Relaxed structures from a DFT study of one Pd atom on free-standing monolayer 1T-TiS2 with two S vacancies, one in each face and as close as they can be

They can include metastable forms and reference structures, such as a clean host or a free molecule. Learned potentials proposed many of the starting structures, and made any amorphous part.

A slab (PdS30Ti16), relaxed in r2SCAN+rVV10:
47
Lattice="13.645 0 0 -6.8225 11.8169 0 0 0 17" pbc="T T F"
S 0.823 2.456 7.026
S 11.037 2.477 7.019
S -0.877 5.439 7.001
S 2.587 5.415 7.012
S 9.31 5.393 7.005
S -2.58 8.371 7.01
S 0.849 8.384 7.033
S 7.64 8.364 7.04
S -0.853 11.36 7.029
S 4.26 2.467 7.074
S 7.654 2.454 7.092
S 5.946 5.425 7.09
S 4.25 8.443 7.13
S -4.317 11.308 7.058
S 2.602 11.285 7.136
Ti 0.867 4.513 8.395
Ti 11.012 4.539 8.429
Ti 2.506 7.31 8.449
Ti 9.406 7.295 8.436
Ti -0.868 7.393 8.383
Ti -2.516 10.348 8.388
Ti 0.758 10.357 8.437
Ti 2.55 1.502 8.456
Ti 5.968 1.518 8.525
Ti 9.405 1.492 8.493
Ti -0.897 1.841 8.469
Ti 4.262 4.435 8.495
Ti 7.655 4.429 8.49
Ti 5.966 7.397 8.496
Ti -5.731 10.146 8.517
Ti 3.994 10.181 8.699
S 11.229 0.478 9.764
S -0.887 9.363 9.844
S 6.002 9.478 9.808
Pd 0.619 0.396 9.859
S 4.199 0.479 9.859
S 7.659 0.489 9.885
S 2.501 3.431 9.862
S 5.948 3.455 9.918
S 9.375 3.463 9.883
S -0.858 3.554 9.906
S -2.547 6.433 9.873
S 0.806 6.412 9.852
S 4.235 6.4 9.889
S 7.668 6.408 9.887
S -4.191 9.333 9.919
S 2.416 9.296 9.999

A slab (PdS30Ti16), relaxed in r2SCAN+rVV10:
47
Lattice="13.645 0 0 -6.8225 11.8169 0 0 0 17" pbc="T T F"
S 4.333 2.505 6.964
S 7.674 2.455 7.042
S 11.006 2.492 7
S -0.849 5.439 6.998
S 2.593 5.449 7.019
S 5.96 5.422 7.047
S 9.343 5.396 6.981
S 7.661 8.29 7.005
S -2.535 8.365 7.001
S 0.888 8.394 7.026
S -0.809 11.343 7.016
S 0.808 2.401 7.078
S -4.338 11.32 7.076
S 4.279 8.507 7.181
S 2.685 11.276 7.176
Ti 2.765 1.593 8.282
Ti -0.975 1.838 8.436
Ti 0.869 4.502 8.383
Ti 11.018 4.546 8.433
Ti -4.197 7.273 8.437
Ti -0.842 7.399 8.394
Ti 2.54 7.36 8.429
Ti -5.708 10.058 8.442
Ti -2.483 10.329 8.396
Ti 0.814 10.348 8.44
Ti 6.069 1.484 8.484
Ti 9.39 1.503 8.484
Ti 7.677 4.433 8.469
Ti 4.321 4.511 8.494
Ti 6 7.386 8.49
Ti 4.101 10.257 8.812
Pd 6.419 11.59 9.694
S 4.209 0.517 9.793
S 2.546 3.389 9.787
S 0.854 6.397 9.841
S -0.856 9.354 9.849
S 7.643 0.489 9.896
S -0.832 3.547 9.89
S 5.975 3.452 9.874
S 9.374 3.497 9.869
S -2.508 6.43 9.882
S 4.24 6.382 9.89
S 7.712 6.376 9.872
S -4.167 9.322 9.898
S 11.018 0.612 9.957
S 6.037 9.247 9.951
S 2.468 9.303 10.036

A slab (PdS30Ti16, net moment 2 μB), relaxed in r2SCAN+rVV10:
47
Lattice="13.645 0 0 -6.8225 11.8169 0 0 0 17" pbc="T T F"
S 0.997 2.67 6.733
S 10.862 2.562 6.888
S 4.324 2.522 7.044
S 7.499 2.525 7.052
S -0.906 5.524 7.066
S 2.617 5.486 7.148
S 9.215 5.492 7.125
S -2.623 8.368 7.158
S 0.873 8.403 7.205
S -4.483 11.215 7.224
S -0.856 11.296 7.152
S 5.88 5.407 7.26
S 4.282 8.334 7.344
S 7.564 8.329 7.307
S 2.801 11.315 7.469
Ti -0.826 2.103 7.928
Ti 2.624 1.518 8.186
Ti 9.1 1.668 8.328
Ti 0.865 4.611 8.442
Ti 10.959 4.573 8.433
Ti -0.897 7.423 8.544
Ti -2.55 10.318 8.531
Ti 5.874 1.447 8.601
Ti 7.576 4.502 8.647
Ti 9.391 7.318 8.649
Ti 0.84 10.346 8.592
Ti 4.243 4.435 8.657
Ti 2.468 7.296 8.682
S 5.978 11.772 8.742
Ti 5.932 7.252 8.831
Ti 7.732 10.036 8.776
Ti 4.208 9.976 8.878
S -0.93 3.446 9.752
S 4.113 0.524 9.86
S 7.667 0.575 9.919
Pd 0.755 1.242 9.92
S 2.34 3.229 9.875
S 9.386 3.371 9.887
S 5.892 3.402 10.029
S -2.547 6.383 9.992
S 0.742 6.376 10.019
S -0.89 9.393 9.986
S 4.15 6.264 10.147
S 7.714 6.313 10.14
S -4.225 9.346 10.115
S 2.459 9.311 10.178
S 5.982 9.188 10.266

A slab (PdS30Ti16), relaxed in r2SCAN+rVV10:
47
Lattice="13.645 0 0 -6.8225 11.8169 0 0 0 17" pbc="T T F"
S 0.967 2.599 6.845
S 10.954 2.572 6.826
S 4.398 2.509 7.008
S 9.313 5.417 7.025
S -0.876 5.547 6.952
S 2.66 5.496 6.979
S 7.685 2.417 7.098
S 6.027 5.381 7.096
S 0.845 8.409 7.056
S 7.669 8.241 7.163
S 4.305 8.411 7.169
S -2.626 8.475 7.16
S -0.954 11.332 7.161
S 2.634 11.255 7.164
S -4.841 11.439 7.693
Ti -0.902 1.978 8.069
Ti 2.738 1.786 8.341
Ti 0.893 4.588 8.294
Ti 9.38 1.499 8.419
Ti -2.603 4.561 8.372
Ti -0.854 7.407 8.436
Ti 4.329 4.516 8.494
Ti 2.491 7.318 8.478
Ti 0.781 10.34 8.474
Ti 6.029 1.467 8.602
Ti 7.691 4.418 8.566
Ti 5.9 7.245 8.596
Ti 9.471 7.217 8.557
Ti 4.039 10.124 8.711
Ti -2.519 10.319 8.691
Ti 7.778 9.71 8.835
Pd 0.403 0.33 9.408
S 11.552 0.473 9.546
S -0.804 3.491 9.715
S 2.496 3.483 9.837
S 7.757 0.519 9.919
S 4.193 0.609 9.9
S 9.473 3.401 9.855
S 5.974 3.458 9.943
S -2.471 6.343 9.93
S 0.803 6.412 9.86
S 7.697 6.294 9.983
S 4.177 6.359 9.977
S 2.434 9.302 10.028
S -0.856 9.354 9.98
S 5.892 9.254 10.062
S -4.153 9.156 10.174

A slab (PdS30Ti16), relaxed in r2SCAN+rVV10:
47
Lattice="13.645 0 0 -6.8225 11.8169 0 0 0 17" pbc="T T F"
S 4.324 2.518 6.813
S 0.861 2.643 6.812
S 7.692 2.418 6.917
S 11.079 2.453 6.875
S 6.035 5.447 6.911
S 9.378 5.394 6.892
S -0.858 5.492 6.856
S 2.645 5.535 6.887
S -2.526 8.427 7.04
S 0.925 8.386 6.995
S -0.849 11.25 7.004
S 7.719 8.35 7.078
S 2.716 11.256 7.108
S 4.353 8.534 7.192
Ti 2.665 1.851 8.206
Ti 0.886 4.553 8.237
S 0.96 0.071 8.278
Ti 6.011 1.461 8.32
Ti -0.878 1.792 8.264
Ti -2.581 4.504 8.301
Ti 4.359 4.519 8.315
Ti -0.753 7.303 8.345
Ti 9.384 1.46 8.368
Ti 7.717 4.389 8.354
Ti -4.12 7.223 8.414
Ti 2.575 7.339 8.388
Ti 0.892 10.349 8.417
Ti 5.95 7.214 8.463
Ti -2.247 10.165 8.59
Ti 4.062 10.237 8.805
Ti 7.773 9.665 8.879
S 4.087 0.491 9.542
S 5.978 3.416 9.728
S -0.78 3.496 9.726
S 2.564 3.498 9.724
S 9.407 3.484 9.74
S 7.634 0.541 9.791
S -2.44 6.326 9.817
S 4.249 6.328 9.849
S 7.729 6.293 9.812
S 0.902 6.418 9.788
S 11.009 0.703 9.86
S -0.71 9.278 9.935
Pd 6.205 11.517 9.944
S -4.021 9.184 10.021
S 2.472 9.295 10.032
S 5.952 9.145 10.188

A slab (PdS30Ti16), relaxed in r2SCAN+rVV10:
47
Lattice="13.645 0 0 -6.8225 11.8169 0 0 0 17" pbc="T T F"
S -4.01 11.357 6.734
S 7.654 8.142 6.886
S 4.349 2.503 7.043
S 5.938 5.252 7.056
S 9.363 5.252 7.121
S -2.484 8.284 7.069
S -0.759 11.355 7.144
S 0.652 2.346 7.229
S -0.884 5.374 7.158
S 2.535 5.443 7.162
S 0.896 8.388 7.204
S 7.629 2.413 7.25
S 10.998 2.403 7.293
S 2.539 11.375 7.34
S 4.382 8.604 7.475
Ti -5.412 10.063 7.931
Ti 2.635 1.523 8.184
Ti 5.999 7.068 8.335
Ti 9.446 7.213 8.438
Ti -2.389 10.278 8.446
Ti 0.831 4.472 8.525
Ti 5.975 1.467 8.645
Ti 7.693 4.325 8.648
Ti 4.2 4.377 8.611
Ti 11.028 4.484 8.647
Ti -0.844 7.354 8.551
Ti 2.551 7.399 8.595
Ti 0.737 10.327 8.685
S 6.362 11.127 8.738
Ti 9.253 1.532 8.82
Ti 12.555 1.696 8.768
Ti 3.923 10.5 8.879
S -4.304 9.309 9.755
Pd 1.455 0.049 9.918
S 3.968 0.432 9.878
S 2.516 3.321 9.855
S 4.335 6.373 9.917
S 7.618 6.466 9.891
S 5.901 3.423 10.026
S -2.565 6.44 9.995
S 0.867 6.368 9.989
S -0.929 9.292 10.024
S 7.504 0.485 10.144
S -0.84 3.507 10.112
S 9.326 3.551 10.145
S 2.475 9.313 10.182
S 10.95 0.614 10.266

A slab (PdS30Ti16), relaxed in r2SCAN+rVV10:
47
Lattice="13.645 0 0 -6.8225 11.8169 0 0 0 17" pbc="T T F"
S 4.388 2.538 7.003
S 10.996 2.503 7.086
S -0.862 5.418 7.111
S 2.575 5.418 7.114
S 9.349 5.405 7.126
S 7.661 8.279 7.09
S -2.56 8.363 7.115
S 0.858 8.379 7.08
S 4.313 8.404 7.143
S -0.839 11.336 7.111
S 2.605 11.351 7.136
Pd 6.18 11.451 7.141
S 0.798 2.33 7.215
S 7.689 2.486 7.151
S 5.984 5.431 7.161
S -4.391 11.341 7.198
Ti 2.823 1.62 8.297
Ti 12.513 1.681 8.508
Ti 0.828 4.414 8.496
Ti -0.844 7.391 8.511
Ti 2.53 7.399 8.473
Ti 7.726 10.016 8.5
Ti -2.571 10.333 8.507
Ti 0.845 10.326 8.498
Ti 4.248 10.344 8.544
Ti 6.057 1.468 8.558
Ti 9.309 1.486 8.602
Ti 7.681 4.43 8.619
Ti -2.61 4.533 8.566
Ti 4.3 4.506 8.567
Ti -4.199 7.299 8.57
Ti 5.948 7.333 8.621
S 4.204 0.532 9.868
S 2.566 3.376 9.861
S 0.87 6.402 9.903
S -0.847 9.37 9.913
S 2.554 9.351 9.925
S 7.662 0.459 9.984
S 11.112 0.511 9.962
S 5.958 3.442 9.971
S -0.836 3.475 9.969
S 9.378 3.463 9.997
S -2.502 6.438 9.995
S 4.229 6.407 9.974
S 7.687 6.401 9.997
S -4.235 9.365 9.969
S 6.006 9.379 9.951

A slab (PdS30Ti16), relaxed in r2SCAN+rVV10:
47
Lattice="13.645 0 0 -6.8225 11.8169 0 0 0 17" pbc="T T F"
S 0.81 2.438 7.027
S 4.284 2.486 7.042
S -0.874 5.421 7.012
S 2.597 5.416 7.007
S 9.343 5.407 7.035
S -2.574 8.365 7.012
S 0.85 8.378 7.025
S -4.313 11.315 7.023
S -0.84 11.379 7.003
S 7.685 2.476 7.093
S 11.081 2.472 7.064
S 5.974 5.436 7.1
S 4.257 8.433 7.125
S 7.673 8.381 7.071
S 2.602 11.303 7.116
Ti 2.587 1.498 8.389
Ti 0.891 4.507 8.389
Ti 11.026 4.5 8.429
Ti 9.402 7.322 8.434
Ti -0.857 7.399 8.378
Ti -2.475 10.354 8.397
Ti 5.976 1.489 8.473
Ti 9.392 1.462 8.503
Ti -0.855 1.793 8.528
Ti 4.273 4.443 8.488
Ti 7.637 4.42 8.531
Ti 2.5 7.315 8.453
Ti 5.959 7.426 8.516
Ti -5.7 10.207 8.535
Ti 0.745 10.344 8.453
Ti 3.965 10.185 8.677
S 4.211 0.489 9.845
S 11.221 0.466 9.777
S 2.516 3.419 9.84
S 6.004 9.507 9.778
Pd 0.739 0.442 9.923
S 7.652 0.495 9.888
S 5.949 3.446 9.91
S -0.851 3.541 9.919
S 9.389 3.457 9.888
S -2.563 6.409 9.856
S 0.806 6.394 9.853
S 4.243 6.4 9.89
S 7.679 6.421 9.891
S -4.189 9.325 9.924
S -0.888 9.329 9.861
S 2.413 9.28 9.997

A slab (S30Ti16, net moment 2 μB), relaxed in r2SCAN+rVV10:
46
Lattice="13.645 0 0 -6.8225 11.8169 0 0 0 17" pbc="T T F"
S 7.684 8.122 6.876
S -4.071 11.396 6.876
S 4.388 2.507 7.034
S 5.966 5.241 7.034
S 9.382 5.306 7.145
S -2.502 8.307 7.12
S -0.783 11.333 7.145
S 7.657 2.442 7.215
S 10.979 2.459 7.228
S -0.865 5.37 7.21
S 2.515 5.411 7.181
S 0.86 8.358 7.21
S 2.481 11.374 7.228
S 0.749 2.315 7.337
S 4.313 8.488 7.337
Ti -5.519 10.049 7.928
S 6.178 11.174 8.101
Ti 2.812 1.612 8.321
Ti 5.953 7.053 8.321
Ti 9.422 7.251 8.496
Ti -2.447 10.326 8.496
Ti 6.035 1.458 8.648
Ti 7.698 4.339 8.648
Ti 0.848 4.42 8.61
Ti 4.245 4.412 8.593
Ti 2.54 7.35 8.61
Ti -0.862 7.361 8.579
Ti 12.505 1.678 8.659
Ti -2.604 4.51 8.652
Ti 0.736 10.294 8.652
Ti 3.92 10.443 8.659
Ti 9.263 1.515 8.76
S -4.415 9.412 9.778
S 4.146 0.482 9.89
S 2.556 3.34 9.938
S 4.328 6.41 9.938
S 7.599 6.462 9.89
S 5.947 3.429 10.021
S -2.584 6.445 10.029
S 0.862 6.365 10.022
S -0.93 9.309 10.029
S 7.572 0.461 10.117
S 10.993 0.516 10.124
S -0.879 3.452 10.096
S 9.33 3.506 10.116
S 2.514 9.329 10.096
